Relaxed structures from a DFT study of Al(NMe2)3 adsorbed on hydroxylated anatase TiO2(001), with 4.7 terminal OH per nm²

They can include metastable forms and reference structures, such as a clean host or a free molecule. Learned potentials proposed many of the starting structures, and made any amorphous part.

A slab (AlC6H30N3O78Ti36), relaxed in r2SCAN+rVV10 with the first 63 atoms held:
154
Lattice="11.3252 0 0 0 11.3252 0 0 0 36" pbc="T T F"
H 8.209 0.358 5
H 1.219 0.565 5.51
H 5.074 3.08 5.616
O 7.602 0.597 5.709
H 11.316 2.146 5.725
O 0.296 0.587 5.818
O 3.492 0.589 5.821
H 3.692 1.567 5.768
H 7.426 2.144 5.76
O 11.254 3.138 5.788
O 4.137 3.077 5.883
O 7.269 3.125 5.881
O 0.017 5.879 6.621
O 3.733 5.895 6.627
O 7.56 5.909 6.598
O 11.28 9.149 6.622
O 3.805 9.166 6.598
O 7.571 9.197 6.658
Ti 11.31 4.165 7.205
Ti 3.755 10.856 7.22
Ti 7.536 10.867 7.233
Ti 3.772 4.221 7.28
Ti 7.527 4.213 7.252
Ti 11.322 10.812 7.269
Ti -0.001 7.499 7.414
Ti 3.772 7.538 7.405
Ti 7.549 7.511 7.417
O 9.453 11.131 7.65
O 5.666 11.151 7.643
O 1.909 3.917 7.657
O 9.411 4.004 7.693
O 5.644 4.198 7.778
O 5.663 7.532 7.775
O 9.434 7.519 7.785
O 1.884 7.566 7.78
O 1.871 10.9 7.752
O 3.765 3.738 9.233
O 7.541 3.722 9.218
O 11.323 3.737 9.187
O 7.551 11.246 9.197
O 11.315 11.25 9.237
O 3.781 11.277 9.204
O 3.774 7.502 9.328
O 7.546 7.479 9.333
O 11.324 7.494 9.337
Ti 1.874 3.714 9.639
Ti 9.431 3.734 9.633
Ti 5.655 11.305 9.639
Ti 9.438 11.298 9.65
Ti 5.659 3.75 9.663
Ti 1.887 7.501 9.727
Ti 5.658 7.518 9.728
Ti 9.437 7.51 9.728
Ti 1.89 11.271 9.658
O 1.877 1.839 10.058
O 5.665 1.846 10.059
O 9.434 1.844 10.06
O 1.883 5.615 10.093
O 5.657 5.631 10.125
O 9.435 5.617 10.103
O 1.894 9.389 10.119
O 5.66 9.404 10.093
O 9.427 9.398 10.096
O 9.41 3.734 11.638
O 1.886 11.286 11.645
O 5.641 11.285 11.61
O 1.893 3.713 11.662
O 5.601 3.724 11.675
O 1.841 7.513 11.697
O 5.714 7.527 11.709
O 9.454 7.504 11.69
O 9.455 11.301 11.657
Ti 1.845 1.837 12.087
Ti 5.6 1.831 12.055
Ti 9.414 1.889 12.053
Ti 1.883 5.588 12.081
Ti 5.656 5.588 12.099
Ti 9.401 5.604 12.106
Ti 1.869 9.408 12.057
Ti 5.769 9.414 12.067
Ti 9.468 9.412 12.063
O 7.524 1.858 12.427
O 3.712 1.841 12.519
O 11.289 1.852 12.508
O 11.308 5.531 12.496
O 7.519 5.589 12.53
O 3.774 5.712 12.482
O 0.026 9.444 12.492
O 3.8 9.396 12.455
O 7.61 9.455 12.481
O 5.628 1.527 13.94
O 1.902 5.74 14.004
O 9.485 9.196 14.026
O 5.735 9.513 14.029
O 1.811 1.577 14.081
O 9.392 2.015 14.063
O 5.6 5.577 14.113
O 9.419 5.711 14.062
O 1.891 9.499 14.065
Ti 3.873 9.423 14.316
Ti 7.513 1.585 14.369
Ti 11.316 5.831 14.447
Ti 3.751 1.421 14.482
Ti 11.23 1.492 14.493
Ti 7.512 5.945 14.539
Ti 3.776 6.027 14.464
Ti 0.094 9.274 14.485
Ti 7.685 9.409 14.52
O 0.046 7.55 14.924
O 7.358 7.65 14.943
O 7.727 11.254 14.887
O 3.804 7.726 15.027
O 3.812 11.074 15.119
O 10.789 11.144 15.072
O 7.022 2.622 15.836
O 3.997 2.499 15.88
O 0.155 4.847 15.929
H 6.059 2.636 15.998
H 3.817 3.485 15.969
O 3.456 4.994 15.986
O 0.011 2.261 16.124
H 0.062 3.883 16.141
O 7.594 5.124 16.113
H 7.465 4.142 16.166
H 2.512 4.96 16.212
H 1.508 11.269 16.414
H 9.358 7.591 16.599
N 8.488 9.525 16.658
H 2.429 9.796 16.708
Al 10.091 10.583 16.683
N 0.339 9.499 16.756
H 11.006 1.662 16.903
C 1.53 10.347 16.989
H 8.656 1.942 17.11
H 7.214 11.17 17.138
H 1.547 7.841 17.237
C 8.712 8.184 17.242
H 7.767 7.648 17.336
H 6.472 9.57 17.322
H 11.152 7.516 17.362
C 7.398 10.146 17.449
C 0.584 8.271 17.53
N 10.143 0.653 17.891
H 1.638 10.604 18.048
C 9.107 1.673 18.06
H 9.162 8.258 18.241
H 9.538 2.586 18.491
H 7.64 10.137 18.519
H 0.633 8.496 18.603
H 8.306 1.337 18.731
C 10.719 0.348 19.203
H 0.036 10.793 19.168
H 11.316 1.188 19.578
H 9.93 0.151 19.94

A slab (AlC6H30N3O78Ti36), relaxed in r2SCAN+rVV10 with the first 63 atoms held:
154
Lattice="11.3252 0 0 0 11.3252 0 0 0 36" pbc="T T F"
H 8.209 0.358 5
H 1.219 0.565 5.51
H 5.074 3.08 5.616
O 7.602 0.597 5.709
H 11.316 2.146 5.725
O 0.296 0.587 5.818
O 3.492 0.589 5.821
H 3.692 1.567 5.768
H 7.426 2.144 5.76
O 11.254 3.138 5.788
O 4.137 3.077 5.883
O 7.269 3.125 5.881
O 0.017 5.879 6.621
O 3.733 5.895 6.627
O 7.56 5.909 6.598
O 11.28 9.149 6.622
O 3.805 9.166 6.598
O 7.571 9.197 6.658
Ti 11.31 4.165 7.205
Ti 3.755 10.856 7.22
Ti 7.536 10.867 7.233
Ti 3.772 4.221 7.28
Ti 7.527 4.213 7.252
Ti 11.322 10.812 7.269
Ti -0.001 7.499 7.414
Ti 3.772 7.538 7.405
Ti 7.549 7.511 7.417
O 9.453 11.131 7.65
O 5.666 11.151 7.643
O 1.909 3.917 7.657
O 9.411 4.004 7.693
O 5.644 4.198 7.778
O 5.663 7.532 7.775
O 9.434 7.519 7.785
O 1.884 7.566 7.78
O 1.871 10.9 7.752
O 3.765 3.738 9.233
O 7.541 3.722 9.218
O 11.323 3.737 9.187
O 7.551 11.246 9.197
O 11.315 11.25 9.237
O 3.781 11.277 9.204
O 3.774 7.502 9.328
O 7.546 7.479 9.333
O 11.324 7.494 9.337
Ti 1.874 3.714 9.639
Ti 9.431 3.734 9.633
Ti 5.655 11.305 9.639
Ti 9.438 11.298 9.65
Ti 5.659 3.75 9.663
Ti 1.887 7.501 9.727
Ti 5.658 7.518 9.728
Ti 9.437 7.51 9.728
Ti 1.89 11.271 9.658
O 1.877 1.839 10.058
O 5.665 1.846 10.059
O 9.434 1.844 10.06
O 1.883 5.615 10.093
O 5.657 5.631 10.125
O 9.435 5.617 10.103
O 1.894 9.389 10.119
O 5.66 9.404 10.093
O 9.427 9.398 10.096
O 5.661 11.29 11.632
O 9.464 11.299 11.64
O 1.902 3.73 11.656
O 5.662 3.731 11.694
O 9.4 3.723 11.657
O 1.901 7.49 11.687
O 5.619 7.533 11.666
O 9.418 7.499 11.698
O 1.859 11.282 11.661
Ti 5.647 9.423 12.03
Ti 9.485 9.417 12.044
Ti 1.879 1.849 12.092
Ti 5.662 1.851 12.099
Ti 9.466 1.857 12.112
Ti 1.876 5.595 12.091
Ti 5.639 5.616 12.08
Ti 9.401 5.583 12.089
Ti 1.821 9.403 12.052
O 11.319 9.348 12.419
O 3.75 9.425 12.449
O 7.544 9.4 12.416
O 3.798 1.794 12.502
O 7.561 1.774 12.529
O 0.003 1.893 12.5
O 3.748 5.607 12.536
O 7.52 5.635 12.491
O 11.314 5.607 12.509
O 1.927 1.754 14.012
O 5.641 6.047 13.979
O 1.842 9.297 14.037
O 5.657 9.375 13.998
O 9.437 9.514 13.992
O 5.673 1.699 14.07
O 9.433 1.806 14.114
O 9.373 5.587 14.07
O 1.879 5.806 14.13
Ti 3.764 9.39 14.331
Ti 7.561 9.404 14.3
Ti 3.787 1.428 14.5
Ti 7.58 1.433 14.49
Ti 11.275 5.718 14.46
Ti 7.517 6.036 14.455
Ti 3.768 6.073 14.47
Ti 11.324 9.464 14.486
Ti 0.05 1.71 14.556
O 11.32 11.237 14.691
O 0.003 3.834 14.808
O 10.948 7.54 14.896
O 7.688 7.737 15.044
O 3.755 7.738 15.141
O 3.74 11.05 15.08
O 7.526 11.085 15.078
H 0.335 3.669 15.708
O 4.176 4.922 15.86
O 7.23 5 15.886
O 3.696 2.37 16.025
H 3.803 3.359 16.041
H 7.39 4.014 15.982
H 5.135 4.933 16.048
O 7.484 2.457 16.052
O 0.606 1.952 16.332
H 1.551 1.907 16.538
H 6.778 2.187 16.652
N 0.018 5.828 16.749
Al 10.57 7.578 16.668
H 2.087 8.607 16.69
N 0.081 9.305 16.688
H 2.051 6.429 16.803
H 1.915 10.367 16.838
H 9.468 4.875 17.036
H 9.612 10.4 16.974
H 1.8 4.701 17.065
C 1.483 9.403 17.128
H 11.103 0.018 17.169
H 7.332 7.32 17.196
C 1.387 5.698 17.263
H 10.87 3.854 17.415
C 10.635 10.376 17.351
C 10.472 4.873 17.463
N 9.27 7.677 17.916
C 7.883 7.346 18.129
H 1.549 9.323 18.221
H 1.413 5.849 18.351
H 10.591 10.203 18.431
H 10.392 5.143 18.521
H 7.761 6.366 18.62
H 7.405 8.092 18.784
H 11.015 7.977 19.095
C 9.937 7.788 19.203
H 9.835 6.871 19.808
H 9.531 8.614 19.807

A slab (AlC6H30N3O78Ti36), relaxed in r2SCAN+rVV10 with the first 63 atoms held:
154
Lattice="11.3252 0 0 0 11.3252 0 0 0 36" pbc="T T F"
H 8.209 0.358 5
H 1.219 0.565 5.51
H 5.074 3.08 5.616
O 7.602 0.597 5.709
H 11.316 2.146 5.725
O 0.296 0.587 5.818
O 3.492 0.589 5.821
H 3.692 1.567 5.768
H 7.426 2.144 5.76
O 11.254 3.138 5.788
O 4.137 3.077 5.883
O 7.269 3.125 5.881
O 0.017 5.879 6.621
O 3.733 5.895 6.627
O 7.56 5.909 6.598
O 11.28 9.149 6.622
O 3.805 9.166 6.598
O 7.571 9.197 6.658
Ti 11.31 4.165 7.205
Ti 3.755 10.856 7.22
Ti 7.536 10.867 7.233
Ti 3.772 4.221 7.28
Ti 7.527 4.213 7.252
Ti 11.322 10.812 7.269
Ti -0.001 7.499 7.414
Ti 3.772 7.538 7.405
Ti 7.549 7.511 7.417
O 9.453 11.131 7.65
O 5.666 11.151 7.643
O 1.909 3.917 7.657
O 9.411 4.004 7.693
O 5.644 4.198 7.778
O 5.663 7.532 7.775
O 9.434 7.519 7.785
O 1.884 7.566 7.78
O 1.871 10.9 7.752
O 3.765 3.738 9.233
O 7.541 3.722 9.218
O 11.323 3.737 9.187
O 7.551 11.246 9.197
O 11.315 11.25 9.237
O 3.781 11.277 9.204
O 3.774 7.502 9.328
O 7.546 7.479 9.333
O 11.324 7.494 9.337
Ti 1.874 3.714 9.639
Ti 9.431 3.734 9.633
Ti 5.655 11.305 9.639
Ti 9.438 11.298 9.65
Ti 5.659 3.75 9.663
Ti 1.887 7.501 9.727
Ti 5.658 7.518 9.728
Ti 9.437 7.51 9.728
Ti 1.89 11.271 9.658
O 1.877 1.839 10.058
O 5.665 1.846 10.059
O 9.434 1.844 10.06
O 1.883 5.615 10.093
O 5.657 5.631 10.125
O 9.435 5.617 10.103
O 1.894 9.389 10.119
O 5.66 9.404 10.093
O 9.427 9.398 10.096
O 5.663 11.292 11.618
O 9.438 11.287 11.628
O 1.888 3.726 11.672
O 5.662 3.729 11.692
O 9.426 3.728 11.681
O 1.888 7.511 11.67
O 5.664 7.52 11.697
O 9.43 7.506 11.689
O 1.885 11.289 11.652
Ti 1.889 9.412 12.039
Ti 5.664 9.416 12.031
Ti 9.434 9.41 12.029
Ti 5.662 1.841 12.097
Ti 1.886 1.857 12.101
Ti 9.437 1.853 12.091
Ti 1.885 5.609 12.093
Ti 5.664 5.594 12.122
Ti 9.431 5.592 12.125
O 3.776 9.42 12.435
O 7.55 9.412 12.434
O 11.323 9.387 12.431
O 3.771 1.84 12.539
O 7.55 1.842 12.514
O 11.323 1.841 12.52
O 3.778 5.625 12.531
O 11.322 5.595 12.544
O 7.54 5.622 12.583
O 5.673 1.511 14.021
O 9.435 1.554 14.028
O 1.896 6.03 13.992
O 1.886 9.397 13.994
O 9.435 9.409 13.984
O 5.668 9.454 13.986
O 1.875 1.637 14.061
O 5.628 5.806 14.114
O 9.449 5.843 14.081
Ti 11.323 9.375 14.346
Ti 3.776 9.426 14.355
Ti 7.552 9.389 14.357
Ti 0.003 1.383 14.499
Ti 3.778 1.41 14.517
Ti 7.552 1.366 14.488
Ti 0.011 6.06 14.507
Ti 3.77 6.106 14.486
Ti 7.55 6.044 14.558
O 3.812 7.78 15.136
O 11.322 11.038 15.128
O 7.537 7.762 15.15
O 11.307 7.756 15.156
O 3.753 11.045 15.174
O 7.578 11.032 15.187
O 7.538 2.428 15.942
O 3.862 2.469 15.923
H 0.094 3.971 15.947
O 0.261 4.957 15.882
O 3.408 4.992 15.917
O 11.222 2.415 15.983
H 3.767 3.463 15.974
H 7.544 4.001 15.988
O 7.564 5.001 15.977
H 2.456 4.973 16.129
H 10.703 2.107 16.799
H 7.245 2.049 16.878
H 9.81 8.942 17.041
H 6.135 11.041 17.336
H 5.063 1.12 17.423
H 10.82 10.336 17.439
H 9.033 3.702 17.847
C 10.093 9.634 17.849
C 5.822 0.549 17.965
H 7.565 8.738 18.021
H 10.752 3.892 18.154
Al 8.657 0.741 18.323
N 6.968 1.415 18.281
N 10.045 1.911 18.362
N 8.93 10.322 18.376
H 5.804 3.164 18.498
C 9.852 3.362 18.481
H 0.826 1.943 18.575
H 10.589 9.031 18.623
C 7.933 9.373 18.839
H 5.362 0.153 18.878
H 0.058 0.424 19.059
C 11.271 1.508 19.063
C 6.525 2.569 19.069
H 7.364 3.212 19.331
H 7.078 9.882 19.287
H 9.654 3.664 19.518
H 8.359 8.706 19.601
H 6.036 2.246 19.996
H 11.263 1.846 20.107

A slab (AlC6H30N3O78Ti36), relaxed in r2SCAN+rVV10 with the first 63 atoms held:
154
Lattice="11.3252 0 0 0 11.3252 0 0 0 36" pbc="T T F"
H 8.209 0.358 5
H 1.219 0.565 5.51
H 5.074 3.08 5.616
O 7.602 0.597 5.709
H 11.316 2.146 5.725
O 0.296 0.587 5.818
O 3.492 0.589 5.821
H 3.692 1.567 5.768
H 7.426 2.144 5.76
O 11.254 3.138 5.788
O 4.137 3.077 5.883
O 7.269 3.125 5.881
O 0.017 5.879 6.621
O 3.733 5.895 6.627
O 7.56 5.909 6.598
O 11.28 9.149 6.622
O 3.805 9.166 6.598
O 7.571 9.197 6.658
Ti 11.31 4.165 7.205
Ti 3.755 10.856 7.22
Ti 7.536 10.867 7.233
Ti 3.772 4.221 7.28
Ti 7.527 4.213 7.252
Ti 11.322 10.812 7.269
Ti -0.001 7.499 7.414
Ti 3.772 7.538 7.405
Ti 7.549 7.511 7.417
O 9.453 11.131 7.65
O 5.666 11.151 7.643
O 1.909 3.917 7.657
O 9.411 4.004 7.693
O 5.644 4.198 7.778
O 5.663 7.532 7.775
O 9.434 7.519 7.785
O 1.884 7.566 7.78
O 1.871 10.9 7.752
O 3.765 3.738 9.233
O 7.541 3.722 9.218
O 11.323 3.737 9.187
O 7.551 11.246 9.197
O 11.315 11.25 9.237
O 3.781 11.277 9.204
O 3.774 7.502 9.328
O 7.546 7.479 9.333
O 11.324 7.494 9.337
Ti 1.874 3.714 9.639
Ti 9.431 3.734 9.633
Ti 5.655 11.305 9.639
Ti 9.438 11.298 9.65
Ti 5.659 3.75 9.663
Ti 1.887 7.501 9.727
Ti 5.658 7.518 9.728
Ti 9.437 7.51 9.728
Ti 1.89 11.271 9.658
O 1.877 1.839 10.058
O 5.665 1.846 10.059
O 9.434 1.844 10.06
O 1.883 5.615 10.093
O 5.657 5.631 10.125
O 9.435 5.617 10.103
O 1.894 9.389 10.119
O 5.66 9.404 10.093
O 9.427 9.398 10.096
O 1.905 11.291 11.648
O 5.635 11.286 11.609
O 9.418 11.294 11.629
O 1.854 3.717 11.672
O 5.677 3.723 11.695
O 9.438 3.721 11.679
O 1.889 7.507 11.682
O 5.652 7.519 11.69
O 9.446 7.513 11.687
Ti 1.899 9.409 12.04
Ti 5.648 9.411 12.032
Ti 9.426 9.414 12.025
Ti 5.641 1.84 12.074
Ti 1.889 1.856 12.097
Ti 9.409 1.862 12.083
Ti 1.901 5.604 12.117
Ti 5.658 5.601 12.137
Ti 9.445 5.601 12.121
O 3.772 9.389 12.449
O 7.541 9.396 12.425
O 11.324 9.424 12.42
O 7.536 1.807 12.499
O 11.303 1.79 12.535
O 3.761 1.851 12.529
O 0.003 5.593 12.554
O 3.775 5.557 12.551
O 7.567 5.605 12.571
O 5.657 1.467 13.986
O 1.873 6.017 14.034
O 1.877 9.466 13.997
O 5.662 9.481 13.988
O 9.435 9.47 13.971
O 1.878 1.666 14.063
O 9.388 1.689 14.066
O 5.678 5.941 14.064
O 9.47 5.923 14.072
Ti 7.542 9.425 14.346
Ti 11.318 9.478 14.326
Ti 3.775 9.443 14.384
Ti 3.774 1.434 14.514
Ti 7.528 1.398 14.469
Ti 11.307 1.456 14.474
Ti 7.561 6.103 14.536
Ti 0.013 6.156 14.51
Ti 3.786 6.114 14.551
O 11.31 7.845 15.14
O 11.303 11.118 15.147
O 7.572 7.814 15.159
O 3.777 7.852 15.216
O 3.739 11.085 15.199
O 7.577 11.07 15.153
H 11.282 3.599 15.734
O 7.185 2.539 15.888
O 3.99 2.567 15.872
O 11.253 2.615 15.862
H 3.88 3.586 15.875
O 3.688 5.065 15.894
H 7.535 4.088 15.996
O 7.616 5.081 15.974
O 0.117 5.183 16.042
H 6.232 2.573 16.091
H 1.481 7.793 16.913
H 2.761 5.742 17.102
H 9.415 6.874 17.06
H 0.018 3.022 17.516
H 2.391 2.98 17.61
Al 0.415 5.337 17.742
H 3.049 8.019 17.706
C 2.065 7.561 17.803
N 2.213 6.085 17.936
C 9.502 7.061 18.129
H 9.675 8.14 18.269
H 1.559 1.644 18.408
C 1.745 2.719 18.449
N 0.457 3.452 18.357
H 8.529 6.819 18.579
N 10.57 6.268 18.711
H 1.546 7.946 18.681
H 3.358 4.734 19.082
C 3.057 5.777 19.109
H 3.959 6.392 19.082
H 2.235 2.956 19.392
H 9.953 3.647 19.385
C 10.907 3.138 19.509
H 10.748 2.06 19.572
H 2.515 5.986 20.032
C 10.693 6.495 20.128
H 0.05 3.483 20.43
H 10.896 7.553 20.368
H 0.184 5.905 20.561
H 9.774 6.222 20.673

A slab (AlC6H30N3O78Ti36), relaxed in r2SCAN+rVV10 with the first 63 atoms held:
154
Lattice="11.3252 0 0 0 11.3252 0 0 0 36" pbc="T T F"
H 8.209 0.358 5
H 1.219 0.565 5.51
H 5.074 3.08 5.616
O 7.602 0.597 5.709
H 11.316 2.146 5.725
O 0.296 0.587 5.818
O 3.492 0.589 5.821
H 3.692 1.567 5.768
H 7.426 2.144 5.76
O 11.254 3.138 5.788
O 4.137 3.077 5.883
O 7.269 3.125 5.881
O 0.017 5.879 6.621
O 3.733 5.895 6.627
O 7.56 5.909 6.598
O 11.28 9.149 6.622
O 3.805 9.166 6.598
O 7.571 9.197 6.658
Ti 11.31 4.165 7.205
Ti 3.755 10.856 7.22
Ti 7.536 10.867 7.233
Ti 3.772 4.221 7.28
Ti 7.527 4.213 7.252
Ti 11.322 10.812 7.269
Ti -0.001 7.499 7.414
Ti 3.772 7.538 7.405
Ti 7.549 7.511 7.417
O 9.453 11.131 7.65
O 5.666 11.151 7.643
O 1.909 3.917 7.657
O 9.411 4.004 7.693
O 5.644 4.198 7.778
O 5.663 7.532 7.775
O 9.434 7.519 7.785
O 1.884 7.566 7.78
O 1.871 10.9 7.752
O 3.765 3.738 9.233
O 7.541 3.722 9.218
O 11.323 3.737 9.187
O 7.551 11.246 9.197
O 11.315 11.25 9.237
O 3.781 11.277 9.204
O 3.774 7.502 9.328
O 7.546 7.479 9.333
O 11.324 7.494 9.337
Ti 1.874 3.714 9.639
Ti 9.431 3.734 9.633
Ti 5.655 11.305 9.639
Ti 9.438 11.298 9.65
Ti 5.659 3.75 9.663
Ti 1.887 7.501 9.727
Ti 5.658 7.518 9.728
Ti 9.437 7.51 9.728
Ti 1.89 11.271 9.658
O 1.877 1.839 10.058
O 5.665 1.846 10.059
O 9.434 1.844 10.06
O 1.883 5.615 10.093
O 5.657 5.631 10.125
O 9.435 5.617 10.103
O 1.894 9.389 10.119
O 5.66 9.404 10.093
O 9.427 9.398 10.096
O 1.906 11.291 11.648
O 5.636 11.286 11.608
O 9.418 11.294 11.629
O 1.854 3.717 11.672
O 5.677 3.723 11.695
O 9.439 3.722 11.679
O 1.89 7.507 11.682
O 5.651 7.519 11.69
O 9.446 7.513 11.688
Ti 1.9 9.41 12.04
Ti 5.648 9.411 12.032
Ti 9.426 9.414 12.024
Ti 5.643 1.84 12.073
Ti 1.889 1.856 12.097
Ti 9.409 1.862 12.083
Ti 1.902 5.605 12.118
Ti 5.657 5.601 12.137
Ti 9.445 5.6 12.121
O 3.772 9.391 12.449
O 7.541 9.396 12.425
O 11.324 9.424 12.419
O 7.537 1.809 12.499
O 11.304 1.789 12.536
O 3.761 1.852 12.527
O 0.003 5.593 12.555
O 3.775 5.556 12.552
O 7.567 5.605 12.572
O 5.658 1.459 13.983
O 1.872 6.018 14.035
O 1.877 9.464 13.997
O 5.662 9.481 13.989
O 9.435 9.471 13.97
O 1.879 1.668 14.063
O 9.389 1.689 14.066
O 5.678 5.944 14.064
O 9.47 5.917 14.073
Ti 7.543 9.425 14.347
Ti 11.318 9.478 14.324
Ti 3.775 9.444 14.385
Ti 3.776 1.434 14.511
Ti 7.528 1.397 14.47
Ti 11.308 1.456 14.474
Ti 7.561 6.103 14.536
Ti 0.013 6.153 14.512
Ti 3.786 6.116 14.552
O 11.305 7.844 15.137
O 11.305 11.117 15.146
O 7.574 7.814 15.159
O 3.776 7.854 15.218
O 3.737 11.087 15.199
O 7.578 11.07 15.155
H 11.27 3.598 15.736
O 7.176 2.539 15.885
O 4.004 2.573 15.863
O 11.252 2.613 15.863
H 3.891 3.593 15.866
O 3.689 5.069 15.896
H 7.529 4.088 15.999
O 7.61 5.08 15.974
O 0.119 5.182 16.047
H 6.222 2.573 16.082
H 1.453 7.796 16.89
H 2.77 5.772 17.107
H 9.419 6.845 17.083
H 0.097 3.001 17.5
H 2.472 3.024 17.6
Al 0.43 5.324 17.745
H 3.007 8.064 17.699
C 2.032 7.584 17.788
N 2.212 6.113 17.933
C 9.497 7.011 18.157
N 0.525 3.436 18.347
H 9.656 8.089 18.32
H 1.677 1.66 18.386
C 1.832 2.74 18.435
H 8.523 6.748 18.593
N 10.569 6.218 18.73
H 1.495 7.962 18.658
H 3.372 4.797 19.107
C 3.051 5.835 19.117
H 3.94 6.468 19.092
H 2.314 2.983 19.381
H 10.018 3.576 19.378
H 10.841 1.999 19.53
C 10.98 3.081 19.491
H 2.495 6.045 20.033
C 10.676 6.414 20.154
H 0.118 3.413 20.42
H 10.864 7.469 20.418
H 0.168 5.824 20.583
H 9.755 6.12 20.683
